Relaxed surfaces of Bi3TeSe3 (P21/m)

Miller indices refer to the conventional cell with roughly a = 9.3 Å, b = 4.2 Å, c = 12.2 Å, beta = 90.8°. A slab's termination, or an adsorbate's site, needn't be the most stable one. Unless it was free, the lattice is the bulk crystal's, which may come from another functional.

A (001) slab (6 Bi, 6 Se and 2 Te atoms), relaxed in RPBE:
14
Lattice="4.2324 0 0 0 9.4157 0 0 0 23.8866" pbc="T T F"
Se 3.174 3.849 7.221
Bi 1.058 6.028 7.361
Se 3.174 8.08 7.454
Bi 3.174 3.371 9.885
Bi 3.174 8.393 10.247
Se 1.058 1.167 10.349
Te 1.058 5.853 10.373
Te 3.174 3.563 13.513
Se 3.174 8.249 13.537
Bi 1.058 1.023 13.64
Bi 1.058 6.045 14.001
Se 1.058 1.336 16.433
Bi 3.174 3.388 16.526
Se 1.058 5.567 16.665

A (001) slab with C added as an adsorbate (12 Bi, 1 C, 12 Se and 4 Te atoms), relaxed in RPBE with the first 14 atoms held:
29
Lattice="8.4649 0 0 0 9.4157 0 0 0 23.8866" pbc="T T F"
Se 3.174 3.849 5.971
Se 7.407 3.849 5.971
Bi 1.058 6.028 6.111
Bi 5.291 6.028 6.111
Se 3.174 8.08 6.204
Se 7.407 8.08 6.204
Bi 3.174 3.371 8.635
Bi 7.407 3.371 8.635
Bi 3.174 8.393 8.997
Bi 7.407 8.393 8.997
Se 1.058 1.167 9.099
Se 5.291 1.167 9.099
Te 1.058 5.853 9.123
Te 5.291 5.853 9.123
Se 7.407 8.145 12.09
Se 3.174 8.286 12.146
Bi 1.055 0.696 12.43
Bi 5.294 0.696 12.43
Te 3.174 3.188 12.369
Te 7.407 3.735 13.465
C 3.174 3.881 14.428
Bi 1.387 5.335 14.726
Bi 4.962 5.335 14.726
Se 1.12 0.598 15.242
Se 5.229 0.598 15.242
Bi 7.407 2.373 16.088
Bi 3.174 2.422 16.272
Se 0.978 4.367 17.181
Se 5.371 4.367 17.181

A (100) slab (24 Bi, 24 Se and 8 Te atoms), relaxed in r2SCAN+rVV10:
56
Lattice="8.2729 0 0 0 11.9052 0 0 0 30.7217" pbc="T T F"
Bi 1.434 10.089 7.148
Bi 4.683 10.082 7.14
Se 1.066 1.329 7.422
Se 5.119 1.345 7.424
Se 5.066 7.344 7.448
Se 1.073 7.335 7.456
Bi 7.228 1.557 9.223
Bi 3.093 1.602 9.261
Bi 7.211 7.189 9.409
Bi 3.069 7.116 9.483
Te 3.098 10.305 9.703
Te 7.228 10.287 9.755
Se 3.103 4.336 9.94
Se 7.241 4.316 9.904
Se 0.974 7.293 11.648
Se 5.167 7.294 11.652
Te 1.026 1.318 11.947
Te 5.178 1.331 11.954
Bi 1.016 4.495 12.139
Bi 5.197 4.496 12.14
Bi 0.985 10.111 12.087
Bi 5.218 10.101 12.062
Se 3.107 4.416 14.125
Se 7.24 4.412 14.157
Bi 3.108 1.622 14.3
Bi 7.242 1.615 14.311
Se 7.254 10.349 14.265
Se 3.103 10.363 14.263
Se 1.049 1.541 16.405
Se 5.17 1.555 16.403
Bi 1.043 10.282 16.368
Bi 5.182 10.289 16.357
Se 1.044 7.488 16.544
Se 5.184 7.492 16.511
Bi 3.135 7.409 18.529
Bi 7.227 7.408 18.528
Bi 3.166 1.793 18.582
Bi 7.206 1.803 18.607
Te 3.125 10.586 18.721
Te 7.246 10.573 18.715
Se 3.178 4.611 19.02
Se 7.257 4.61 19.016
Se 1.049 7.568 20.729
Se 5.183 7.588 20.764
Te 5.196 1.617 20.913
Te 1.053 1.599 20.965
Bi 1.083 4.788 21.186
Bi 5.214 4.715 21.259
Bi 1.058 10.302 21.408
Bi 5.196 10.347 21.446
Se 3.078 4.569 23.213
Se 7.359 4.56 23.221
Se 3.086 10.575 23.247
Se 7.305 10.559 23.244
Bi 2.718 1.815 23.521
Bi 7.741 1.822 23.528

A (001) slab (6 Bi, 6 Se and 2 Te atoms), relaxed in r2SCAN+rVV10:
14
Lattice="4.1364 0 0 0 9.1754 0 0 0 23.7282" pbc="T T F"
Se 3.102 3.709 7.302
Bi 1.034 5.834 7.297
Se 3.102 7.889 7.471
Bi 3.102 3.29 9.943
Bi 3.102 8.178 10.182
Se 1.034 1.132 10.263
Te 1.034 5.708 10.328
Te 3.102 3.467 13.4
Bi 1.034 0.997 13.546
Se 3.102 8.043 13.465
Bi 1.034 5.886 13.785
Se 1.034 1.286 16.257
Bi 3.102 3.342 16.431
Se 1.034 5.466 16.426

A (10-1) slab (24 Bi, 24 Se and 8 Te atoms), relaxed in r2SCAN+rVV10:
56
Lattice="8.2729 0 0 0 14.9769 0 0 0 29.0571" pbc="T T F"
Bi 3.746 7.331 6.93
Bi 6.579 7.344 6.929
Te 1.039 2.934 9.104
Te 5.177 2.972 9.107
Se 3.114 14.177 9.144
Se 7.241 14.178 9.148
Se 1.044 10.443 9.209
Se 5.179 10.458 9.198
Se 3.141 6.634 9.394
Se 7.206 6.625 9.381
Bi 1.042 12.907 10.566
Bi 5.177 12.915 10.573
Bi 3.123 9.166 10.799
Bi 7.238 9.155 10.797
Bi 3.111 1.649 10.851
Bi 7.241 1.651 10.855
Bi 5.176 5.202 11.184
Bi 1.04 5.085 11.279
Se 1.042 7.911 12.572
Se 5.18 7.935 12.619
Se 1.041 0.332 12.679
Se 5.175 0.35 12.694
Se 3.081 3.951 12.72
Se 7.268 3.953 12.721
Te 3.106 11.618 12.807
Te 7.25 11.601 12.794
Bi 1.044 9.943 14.462
Bi 5.176 9.972 14.479
Bi 3.106 14.439 14.535
Bi 7.246 14.409 14.518
Te 1.044 12.764 16.191
Te 5.173 12.78 16.204
Se 1.069 5.454 16.278
Se 5.154 5.452 16.276
Se 3.109 9.073 16.318
Se 7.248 9.055 16.303
Se 3.108 1.494 16.425
Se 7.243 1.47 16.379
Bi 3.11 4.32 17.719
Bi 7.247 4.203 17.814
Bi 1.039 7.755 18.147
Bi 5.182 7.754 18.143
Bi 1.027 0.239 18.199
Bi 5.185 0.25 18.201
Bi 3.108 11.475 18.432
Bi 7.246 11.467 18.425
Se 1.009 2.77 19.603
Se 5.217 2.78 19.616
Se 5.181 10.204 19.85
Se 3.106 13.939 19.788
Se 7.244 13.924 19.799
Te 7.246 6.433 19.891
Te 3.111 6.471 19.894
Se 1.036 10.204 19.853
Bi 0.404 2.073 22.067
Bi 5.843 2.061 22.068

A (012) slab (24 Bi, 24 Se and 8 Te atoms), relaxed in r2SCAN+rVV10:
56
Lattice="9.1754 0 0 -0.088 14.4971 0 0 0 28.2409" pbc="T T F"
Bi 6.501 6.075 7.489
Bi 0.389 6.176 7.739
Bi 5.747 12.281 7.682
Se 5.249 7.955 8.839
Te 5.662 0.508 8.89
Te 3.368 4.146 8.897
Se 7.932 4.303 9.009
Se 3.664 11.284 9.025
Se 1.146 0.447 9.117
Se 7.83 11.409 9.092
Se 0.912 8.028 9.461
Bi 3.192 13.699 10.411
Bi 8.112 13.932 10.616
Bi 1.174 3.104 10.673
Bi 5.67 3.242 10.742
Bi 3.079 6.705 10.659
Bi 5.895 9.957 10.809
Te 3.446 1.812 12.368
Se 7.966 1.811 12.398
Se 1.205 5.398 12.36
Se 5.42 5.44 12.38
Se 0.99 12.652 12.402
Se 3.677 8.996 12.454
Se 7.922 9.003 12.519
Te 5.66 12.66 12.511
Bi 3.183 11.325 13.966
Bi 8.11 11.372 14.019
Bi 3.219 4.44 14.096
Bi 5.868 7.696 14.145
Bi 0.978 0.765 14.221
Bi 5.904 0.811 14.275
Se 1.165 3.134 15.722
Te 3.339 13.974 15.73
Se 5.411 3.141 15.787
Se 1.121 10.325 15.843
Se 8.009 13.982 15.839
Se 3.667 6.697 15.861
Se 7.883 6.739 15.88
Te 5.641 10.324 15.873
Bi 3.192 2.18 17.432
Bi 3.418 8.895 17.499
Bi 6.008 5.432 17.582
Bi 7.913 9.032 17.568
Bi 0.887 12.702 17.625
Bi 5.807 12.934 17.829
Se 8.175 4.109 18.78
Se 1.257 0.727 19.149
Se 7.941 11.689 19.124
Se 5.424 0.853 19.216
Se 1.156 7.834 19.232
Te 5.719 7.991 19.344
Se 3.838 4.182 19.402
Te 3.425 11.629 19.351
Bi 8.698 5.96 20.502
Bi 3.252 14.353 20.558
Bi 2.586 6.061 20.752

A (111) slab (18 Bi, 18 Se and 6 Te atoms), relaxed in r2SCAN+rVV10:
42
Lattice="10.0647 0 0 1.6198 12.4988 0 0 0 25.3508" pbc="T T F"
Bi 4.77 3.838 7.325
Bi 6.894 6.107 7.636
Se 7.826 9.03 8.037
Te 10.275 12.212 8.052
Se 1.23 2.869 8.317
Se 4.278 6.293 8.27
Bi 7.484 11.552 8.712
Bi 8.691 2.55 8.913
Te 5.186 2.41 9.808
Se 8.034 5.462 9.955
Se 1.255 8.525 10.178
Se 3.971 11.618 10.153
Bi 8.687 8.208 10.691
Bi 2.156 2.313 10.791
Bi 11.324 11.141 10.83
Bi 5.028 5.285 11.138
Se 9.417 1.876 11.625
Te 8.029 11.249 11.619
Se 2.374 4.934 11.816
Se 5.518 8.061 11.8
Bi 4.884 10.739 12.523
Bi 6.8 1.76 12.828
Se 9.31 7.565 13.535
Se 6.167 4.438 13.55
Te 3.656 1.25 13.732
Se 2.267 10.623 13.726
Bi 6.656 7.214 14.213
Bi 0.36 1.358 14.52
Bi 9.529 10.186 14.56
Bi 2.998 4.291 14.66
Se 7.714 0.881 15.198
Se 10.429 3.974 15.173
Se 3.65 7.037 15.395
Te 6.499 10.089 15.542
Bi 2.993 9.949 16.438
Bi 4.2 0.947 16.639
Se 10.455 9.63 17.034
Se 7.406 6.206 17.081
Te 1.41 0.286 17.298
Se 3.859 3.469 17.314
Bi 4.79 6.392 17.715
Bi 6.914 8.661 18.026

A (111) slab (30 Bi, 30 Se and 10 Te atoms), relaxed in r2SCAN+rVV10:
70
Lattice="10.0647 0 0 1.6198 12.4988 0 0 0 32.5343" pbc="T T F"
Bi 4.854 3.754 7.323
Bi 6.932 6.068 7.618
Te 10.233 12.214 8.032
Se 7.748 9.017 8.093
Se 1.255 2.913 8.244
Se 4.311 6.215 8.24
Bi 7.418 11.587 8.679
Bi 8.78 2.577 8.946
Te 5.27 2.389 9.883
Se 8.043 5.457 9.969
Se 3.959 11.664 10.027
Se 1.239 8.526 10.144
Bi 2.241 2.246 10.71
Bi 8.64 8.203 10.702
Bi 11.331 11.129 10.707
Bi 5.064 5.349 11.117
Te 8.083 11.246 11.63
Se 9.443 1.902 11.693
Se 2.395 4.916 11.803
Se 5.596 8.032 11.846
Bi 4.936 10.699 12.421
Bi 6.802 1.717 12.807
Te 3.604 1.237 13.543
Se 6.212 4.405 13.524
Se 9.381 7.508 13.56
Se 2.294 10.608 13.663
Bi 0.573 1.149 14.427
Bi 6.755 7.133 14.449
Bi 9.483 10.146 14.404
Bi 3.234 4.233 14.488
Se 7.803 0.738 15.389
Se 0.614 3.791 15.393
Te 6.462 10.1 15.383
Se 3.813 6.9 15.46
Bi 3.301 9.53 16.159
Bi 4.983 0.672 16.375
Se 4.471 3.302 17.074
Se 7.671 6.41 17.141
Se 10.546 9.464 17.145
Te 1.823 0.102 17.151
Bi 5.051 5.968 18.047
Bi 8.866 0.055 18.13
Bi 1.529 3.069 18.085
Bi 7.712 9.053 18.108
Se 7.61 12.092 18.871
Se 8.968 2.693 18.974
Se 2.072 5.796 19.01
Te 4.681 8.965 18.992
Bi 1.482 8.484 19.727
Bi 4.969 12.001 20.114
Se 2.689 2.169 20.689
Se 5.889 5.286 20.731
Se 8.906 8.3 20.841
Te 1.821 11.455 20.904
Bi 3.221 4.853 21.417
Bi 9.71 1.999 21.832
Bi 6.044 7.956 21.825
Bi 8.638 11.571 21.827
Se 7.045 1.676 22.39
Se 5.946 11.037 22.508
Se 10.306 4.745 22.565
Te 3.014 7.812 22.651
Bi 9.57 7.624 23.588
Bi 2.486 11.114 23.855
Se 3.974 3.987 24.294
Se 7.029 7.289 24.29
Se 0.537 1.185 24.442
Te 9.736 10.486 24.502
Bi 1.352 4.134 24.917
Bi 3.43 6.448 25.211

A (210) slab (24 Bi, 24 Se and 8 Te atoms), relaxed in r2SCAN+rVV10:
56
Lattice="11.9052 0 0 0.0678 12.3541 0 0 0 24.1455" pbc="T T F"
Se 4.486 0.599 7.348
Bi 10.277 3.821 7.287
Bi 1.754 6.626 7.427
Te 10.405 0.433 7.506
Te 1.4 3.559 7.482
Se 4.495 6.476 7.512
Bi 1.785 0.123 7.568
Bi 4.693 3.454 7.625
Bi 10.212 9.695 7.61
Se 7.438 3.221 7.709
Se 10.432 6.598 7.681
Se 1.633 9.732 7.728
Se 7.538 9.674 7.76
Bi 7.274 0.024 7.948
Se 4.471 3.464 10.342
Bi 4.725 6.655 10.346
Se 1.515 0.387 10.354
Te 10.443 3.506 10.387
Te 1.509 6.538 10.434
Se 10.545 9.719 10.389
Bi 10.259 6.703 10.464
Bi 1.704 9.683 10.542
Bi 10.403 0.3 10.616
Bi 1.564 3.287 10.607
Se 4.587 9.447 10.604
Se 7.496 0.248 10.667
Bi 7.313 3.121 10.672
Se 7.49 6.166 10.806
Se 4.483 6.188 13.339
Se 7.386 2.907 13.541
Bi 10.409 9.067 13.539
Bi 4.66 9.233 13.474
Bi 1.57 12.054 13.53
Se 4.478 12.106 13.478
Bi 10.269 2.671 13.604
Bi 1.714 5.652 13.682
Te 10.464 5.817 13.711
Se 1.428 2.635 13.756
Bi 7.248 5.699 13.8
Te 1.53 8.848 13.759
Se 7.502 8.89 13.804
Se 10.458 11.967 13.792
Bi 4.699 12.33 16.198
Se 10.34 2.622 16.417
Se 4.435 2.68 16.386
Se 4.535 9.133 16.436
Bi 1.761 2.659 16.536
Se 1.541 5.756 16.465
Bi 7.28 8.9 16.52
Se 7.478 5.878 16.634
Te 1.568 11.921 16.639
Bi 10.188 12.231 16.577
Bi 10.219 5.728 16.718
Te 10.574 8.795 16.664
Se 7.487 11.755 16.798
Bi 1.696 8.533 16.858

A (102) slab (18 Bi, 18 Se and 6 Te atoms), relaxed in r2SCAN+rVV10:
42
Lattice="4.1364 0 0 0 21.9481 0 0 0 32.7568" pbc="T T F"
Se 3.102 19.897 7.165
Se 1.034 16.333 8.308
Bi 1.034 21.661 8.294
Bi 3.102 18.001 9.114
Se 3.102 1.485 9.414
Bi 1.034 14.312 10.621
Te 1.034 20.131 10.856
Bi 3.102 0.312 11.859
Te 3.102 16.26 11.979
Se 3.102 5.818 12.105
Se 1.034 2.005 13.135
Se 1.034 12.804 13.069
Bi 1.034 7.557 13.359
Bi 1.034 18.054 13.519
Bi 3.102 3.975 14.036
Bi 3.102 14.259 14.388
Se 3.102 20.301 14.49
Se 3.102 9.121 14.694
Se 1.034 16.219 15.523
Te 1.034 5.607 15.697
Bi 1.034 21.844 15.668
Te 3.102 2.101 17.06
Bi 3.102 7.813 17.088
Se 3.102 13.437 17.234
Se 1.034 20.535 18.063
Se 1.034 9.356 18.267
Bi 1.034 15.398 18.368
Bi 1.034 3.733 18.721
Bi 3.102 11.602 19.238
Bi 3.102 0.151 19.398
Se 3.102 5.703 19.622
Se 3.102 16.852 19.688
Se 1.034 1.891 20.652
Te 1.034 13.397 20.778
Bi 1.034 7.396 20.898
Te 3.102 9.525 21.901
Bi 3.102 15.344 22.136
Se 1.034 6.223 23.343
Bi 1.034 11.656 23.643
Se 3.102 13.324 24.449
Bi 3.102 7.995 24.463
Se 1.034 9.759 25.592

A (102) slab (30 Bi, 30 Se and 10 Te atoms), relaxed in r2SCAN+rVV10:
70
Lattice="4.1364 0 0 0 21.9481 0 0 0 42.7106" pbc="T T F"
Se 3.102 19.946 7.205
Se 1.034 16.344 8.304
Bi 1.034 21.678 8.422
Bi 3.102 18.031 9.121
Se 3.102 1.458 9.569
Bi 1.034 14.432 10.6
Te 1.034 20.048 10.901
Bi 3.102 0.238 12.01
Se 3.102 5.787 12.019
Te 3.102 16.357 12.028
Se 1.034 12.813 13.042
Bi 1.034 7.599 13.148
Se 1.034 1.931 13.199
Bi 1.034 18.132 13.629
Bi 3.102 3.994 14.007
Bi 3.102 14.243 14.339
Se 3.102 9.17 14.473
Se 3.102 20.274 14.632
Se 1.034 16.194 15.539
Te 1.034 5.736 15.601
Bi 1.034 21.901 15.832
Bi 3.102 7.882 16.884
Te 3.102 2.201 16.956
Se 3.102 13.392 17.19
Se 1.034 9.537 18.169
Bi 1.034 15.314 18.277
Se 1.034 20.618 18.271
Bi 1.034 4.027 18.491
Bi 3.102 11.481 19.159
Se 3.102 5.91 19.414
Bi 3.102 0.326 19.47
Se 3.102 16.911 19.512
Se 1.034 2.208 20.603
Bi 1.034 7.648 20.806
Te 1.034 13.378 20.786
Te 3.102 9.747 21.925
Bi 3.102 15.478 21.905
Se 3.102 20.917 22.108
Bi 1.034 0.852 23.241
Se 1.034 6.214 23.199
Se 1.034 17.215 23.296
Bi 1.034 11.644 23.552
Bi 3.102 19.098 24.219
Se 3.102 2.507 24.44
Bi 3.102 7.811 24.434
Se 3.102 13.588 24.542
Se 1.034 9.733 25.521
Bi 1.034 15.243 25.826
Te 1.034 20.924 25.755
Bi 3.102 1.224 26.878
Te 3.102 17.389 27.11
Se 3.102 6.931 27.171
Se 1.034 2.851 28.078
Se 1.034 13.955 28.237
Bi 1.034 8.882 28.372
Bi 1.034 19.131 28.703
Bi 3.102 4.993 29.081
Se 3.102 21.194 29.512
Bi 3.102 15.526 29.563
Se 3.102 10.312 29.669
Bi 1.034 0.939 30.701
Te 1.034 6.768 30.682
Se 1.034 17.338 30.692
Te 3.102 3.077 31.81
Bi 3.102 8.693 32.11
Se 1.034 21.667 33.142
Bi 1.034 5.094 33.59
Bi 3.102 1.448 34.288
Se 3.102 6.781 34.407
Se 1.034 3.179 35.506

A (010) slab (18 Bi, 18 Se and 6 Te atoms), relaxed in r2SCAN+rVV10:
42
Lattice="9.1754 0 0 -0.088 11.9049 0 0 0 24.8011" pbc="T T F"
Te 5.788 10.658 7.065
Bi 0.234 1.89 7.151
Se 5.069 4.499 7.168
Se 0.889 10.317 7.17
Bi 6.265 1.829 7.369
Se 0.646 4.496 7.364
Bi 5.592 7.153 7.425
Bi 3.06 10.338 8.864
Bi 2.821 4.549 9.033
Bi 8.068 10.111 8.975
Se 7.685 7.293 9.144
Se 3.561 7.506 9.18
Te 3.229 1.561 9.315
Se 8.112 1.406 9.508
Se 5.295 4.522 11.242
Te 5.487 10.473 11.22
Se 1.288 10.364 11.291
Bi 1.169 1.557 11.51
Se 1.117 4.397 11.519
Bi 5.862 7.303 11.53
Bi 5.766 1.788 11.562
Bi 3.321 10.117 13.239
Bi 3.225 4.602 13.271
Se 7.971 7.507 13.282
Bi 7.918 10.348 13.291
Se 7.8 1.541 13.51
Te 3.6 1.432 13.581
Se 3.792 7.383 13.559
Se 0.975 10.499 15.293
Te 5.859 10.344 15.486
Se 5.526 4.399 15.621
Se 1.403 4.612 15.657
Bi 1.019 1.794 15.826
Bi 6.266 7.356 15.768
Bi 6.027 1.567 15.937
Bi 3.496 4.752 17.376
Se 8.442 7.409 17.437
Bi 2.822 10.076 17.432
Se 8.199 1.588 17.631
Se 4.018 7.406 17.633
Bi 8.854 10.015 17.65
Te 3.3 1.246 17.736

A (211) slab (36 Bi, 36 Se and 12 Te atoms), relaxed in r2SCAN+rVV10:
84
Lattice="12.3543 0 0 2.7045 12.3098 0 0 0 31.5951" pbc="T T F"
Te 1.374 4.307 6.739
Bi 10.869 4.801 7.091
Se 7.521 4.233 7.452
Se 4.532 6.978 7.711
Bi 4.871 4.331 7.765
Bi 1.712 7.004 7.934
Se 10.977 7.293 7.961
Te 1.779 0.659 8.462
Se 7.702 10.21 8.626
Bi 5.066 9.854 8.739
Se 14.121 9.892 8.681
Bi 11.245 0.171 9.186
Se 7.775 0.63 9.545
Bi 4.788 0.384 9.628
Te 10.971 3.53 9.791
Bi 7.829 3.657 10.118
Bi 1.722 3.365 10.188
Se 4.764 3.591 10.412
Se 1.728 6.288 10.565
Bi 10.982 6.567 10.779
Se 8.162 6.395 11.07
Se 5.102 9.385 11.418
Bi 2.149 9.074 11.564
Se 11.556 9.187 11.784
Bi 11.164 12.054 11.993
Te 14.493 12.217 12.077
Bi 5.519 12.019 12.262
Se 8.371 11.96 12.719
Bi 12.38 2.931 12.986
Te 8.817 2.672 13.082
Bi 5.744 2.817 13.372
Se 11.548 5.586 13.541
Se 2.733 2.651 13.614
Bi 8.485 5.731 13.808
Se 5.667 5.472 14.146
Se 2.458 8.489 14.328
Bi 11.968 8.234 14.597
Se 8.954 8.329 14.886
Bi 2.686 11.173 15.332
Te 11.804 11.287 15.345
Bi 8.474 11.039 15.356
Se 5.637 11.277 15.415
Te 6.025 1.804 16.25
Se 12.191 1.815 16.18
Bi 9.355 2.052 16.239
Bi 2.788 1.918 16.264
Se 8.875 4.763 16.709
Bi 5.861 4.857 16.999
Se 3.017 4.602 17.267
Se 12.161 7.619 17.449
Bi 9.344 7.36 17.787
Se 2.742 10.44 17.981
Se 6.281 7.505 18.054
Bi 12.085 10.274 18.224
Te 9.012 10.419 18.513
Bi 5.448 10.16 18.61
Se 9.458 1.131 18.876
Bi 12.309 1.072 19.333
Te 3.335 0.875 19.518
Bi 6.665 1.037 19.602
Se 6.273 3.904 19.811
Bi 3.325 4.017 20.031
Se 12.726 3.706 20.177
Se 9.666 6.696 20.525
Bi 6.847 6.524 20.816
Se 3.746 6.803 21.03
Se 13.065 9.5 21.183
Bi 3.752 9.726 21.407
Bi 10 9.434 21.477
Te 6.857 9.561 21.804
Se 7.35 0.151 22.05
Bi 10.337 0.397 21.967
Bi 3.879 0.611 22.409
Se 3.708 3.199 22.914
Bi 12.762 3.237 22.856
Se 10.127 2.881 22.969
Te 0.991 0.122 23.134
Se 6.851 5.798 23.634
Bi 3.763 6.087 23.661
Bi 12.958 8.76 23.83
Se 13.297 6.113 23.884
Se 10.307 8.858 24.143
Bi 6.96 8.29 24.504
Te 4.1 8.784 24.857

A (111) slab (18 Bi, 18 Se and 6 Te atoms), relaxed in r2SCAN+rVV10 with the first 14 atoms held:
42
Lattice="10.0647 0 0 1.6198 12.4988 0 0 0 24.942" pbc="T T F"
Bi 8.365 2.915 10.822
Se 7.853 5.6 11.438
Te 5.263 2.393 11.568
Se 11.074 8.676 11.565
Se 3.94 11.783 11.563
Bi 4.977 5.458 12.413
Bi 2.216 2.305 12.48
Bi 8.408 8.189 12.529
Bi 11.169 11.343 12.462
Se 9.444 1.864 13.379
Se 2.31 4.971 13.377
Te 8.122 11.255 13.374
Se 5.531 8.047 13.504
Bi 5.019 10.733 14.12
Bi 1.167 4.303 7.489
Te 7.125 3.42 8.012
Se 9.973 6.607 7.984
Se 4.1 0.259 8.052
Se 2.99 9.634 8.214
Bi 4.118 3.456 8.758
Bi 7.03 6.294 8.914
Bi 3.176 12.228 8.853
Bi 10.481 9.198 8.963
Se 4.288 6.107 9.623
Se 1.018 3.023 9.835
Te 9.941 12.373 9.84
Se 7.285 9.093 9.996
Bi 6.921 11.808 10.413
Bi 6.463 1.839 14.529
Se 6.099 4.554 14.946
Te 3.443 1.274 15.101
Se 2.301 10.625 15.107
Se 9.096 7.541 15.319
Bi 2.904 4.45 15.979
Bi 6.354 7.353 16.028
Bi 10.208 1.42 16.089
Bi 9.267 10.192 16.184
Se 10.395 4.014 16.728
Se 7.665 0.889 16.89
Te 6.26 10.227 16.93
Se 3.412 7.041 16.958
Bi 2.152 9.345 17.453

A (101) slab (12 Bi, 12 Se and 4 Te atoms), relaxed in r2SCAN+rVV10:
28
Lattice="4.1364 0 0 0 15.0844 0 0 0 28.9818" pbc="T T F"
Se 1.034 11.612 7.324
Se 3.102 0.337 7.487
Bi 3.102 12.97 8.647
Bi 1.034 9.077 8.845
Bi 1.034 1.545 9.237
Se 1.034 6.76 10.655
Te 3.102 10.406 10.839
Se 3.102 2.8 10.903
Te 1.034 14.225 10.963
Bi 3.102 7.667 12.357
Bi 3.102 0.793 12.762
Bi 1.034 11.502 12.955
Se 1.034 9.091 14.154
Se 1.034 1.92 14.462
Se 3.102 13.164 14.519
Se 3.102 5.993 14.828
Bi 3.102 3.583 16.026
Bi 1.034 14.291 16.22
Bi 1.034 7.417 16.625
Te 3.102 0.859 18.019
Te 1.034 4.678 18.142
Se 1.034 12.285 18.078
Se 3.102 8.325 18.326
Bi 3.102 13.539 19.745
Bi 3.102 6.007 20.137
Bi 1.034 2.115 20.335
Se 1.034 14.748 21.495
Se 3.102 3.472 21.658
